Relaxed crystal structures

Sc3As2Te (P63/mmc), relaxed in r2SCAN:
{"group": "P6_3/mmc", "cell": {"a": 3.955, "c": 19.525}, "sites": [["Sc", "2a", 0, 0, 0], ["Sc", "4f", "1/3", "2/3", 0.1514], ["As", "4f", "1/3", "2/3", 0.5795], ["Te", "2b", 0, 0, 0.25]]}

Sc4As3Te (P63/mmc), relaxed in r2SCAN:
{"group": "P6_3/mmc", "cell": {"a": 3.939, "c": 25.781}, "sites": [["Sc", "4f", "1/3", "2/3", 0.0585], ["Sc", "4e", 0, 0, 0.1751], ["As", "2a", 0, 0, 0], ["As", "4f", "2/3", "1/3", 0.1206], ["Te", "2c", "1/3", "2/3", 0.25]]}

Sc5As3Te2 (R-3m), relaxed in r2SCAN:
{"group": "R-3m", "cell": {"a": 3.962, "c": 49.326}, "sites": [["Sc", "3a", 0, 0, 0], ["Sc", "6c", 0, 0, 0.2735], ["Sc", "6c", 0, 0, 0.1958], ["As", "6c", 0, 0, 0.3648], ["As", "3b", 0, 0, 0.5], ["Te", "6c", 0, 0, 0.0989]]}

Sc5As2Te4 (P2/m), relaxed in r2SCAN:
{"group": "P2/m", "cell": {"a": 6.96, "b": 4.021, "c": 10.286, "beta": 102.43}, "sites": [["Sc", "1a", 0, 0, 0], ["Sc", "2m", 0.1135, 0, 0.3537], ["Sc", "2n", 0.6258, 0.5, 0.3515], ["As", "1g", 0.5, 0, 0.5], ["As", "1f", 0, 0.5, 0.5], ["Te", "2m", 0.7259, 0, 0.1734], ["Te", "2n", 0.2319, 0.5, 0.1707]]}

Sc2AsTe (R-3m), relaxed in r2SCAN:
{"group": "R-3m", "cell": {"a": 3.978, "c": 60.055}, "sites": [["Sc", "6c", 0, 0, 0.3015], ["Sc", "6c", 0, 0, 0.0794], ["Sc", "6c", 0, 0, 0.1428], ["As", "6c", 0, 0, 0.3889], ["As", "3b", 0, 0, 0.5], ["Te", "3a", 0, 0, 0], ["Te", "6c", 0, 0, 0.2222]]}

Sc3As2Te (P-3m1), relaxed in PBEsol:
{"group": "P-3m1", "cell": {"a": 3.904, "c": 9.677}, "sites": [["Sc", "1a", 0, 0, 0], ["Sc", "2d", "2/3", "1/3", 0.3027], ["As", "2d", "1/3", "2/3", 0.1584], ["Te", "1b", 0, 0, 0.5]]}

Sc2AsTe (P63/mmc), relaxed in PBEsol:
{"group": "P6_3/mmc", "cell": {"a": 3.923, "c": 13.197}, "sites": [["Sc", "4f", "1/3", "2/3", 0.6079], ["As", "2a", 0, 0, 0], ["Te", "2c", "1/3", "2/3", 0.25]]}

Sc7As5Te2 (R-3m), relaxed in PBEsol:
{"group": "R-3m", "cell": {"a": 3.9, "c": 67.059}, "sites": [["Sc", "3a", 0, 0, 0], ["Sc", "6c", 0, 0, 0.3769], ["Sc", "6c", 0, 0, 0.4337], ["Sc", "6c", 0, 0, 0.1445], ["As", "6c", 0, 0, 0.3105], ["As", "6c", 0, 0, 0.2122], ["As", "3b", 0, 0, 0.5], ["Te", "6c", 0, 0, 0.072]]}

Sc4As3Te (R-3m), relaxed in PBEsol:
{"group": "R-3m", "cell": {"a": 3.89, "c": 76.484}, "sites": [["Sc", "3a", 0, 0, 0], ["Sc", "6c", 0, 0, 0.295], ["Sc", "6c", 0, 0, 0.2453], ["Sc", "6c", 0, 0, 0.1271], ["Sc", "3b", 0, 0, 0.5], ["As", "6c", 0, 0, 0.3534], ["As", "6c", 0, 0, 0.4398], ["As", "6c", 0, 0, 0.1867], ["Te", "6c", 0, 0, 0.0632]]}

Sc7As4Te3 (R-3m), relaxed in PBEsol:
{"group": "R-3m", "cell": {"a": 3.919, "c": 68.487}, "sites": [["Sc", "3a", 0, 0, 0], ["Sc", "6c", 0, 0, 0.3758], ["Sc", "6c", 0, 0, 0.4309], ["Sc", "6c", 0, 0, 0.1393], ["As", "6c", 0, 0, 0.3111], ["As", "6c", 0, 0, 0.2149], ["Te", "3b", 0, 0, 0.5], ["Te", "6c", 0, 0, 0.0702]]}
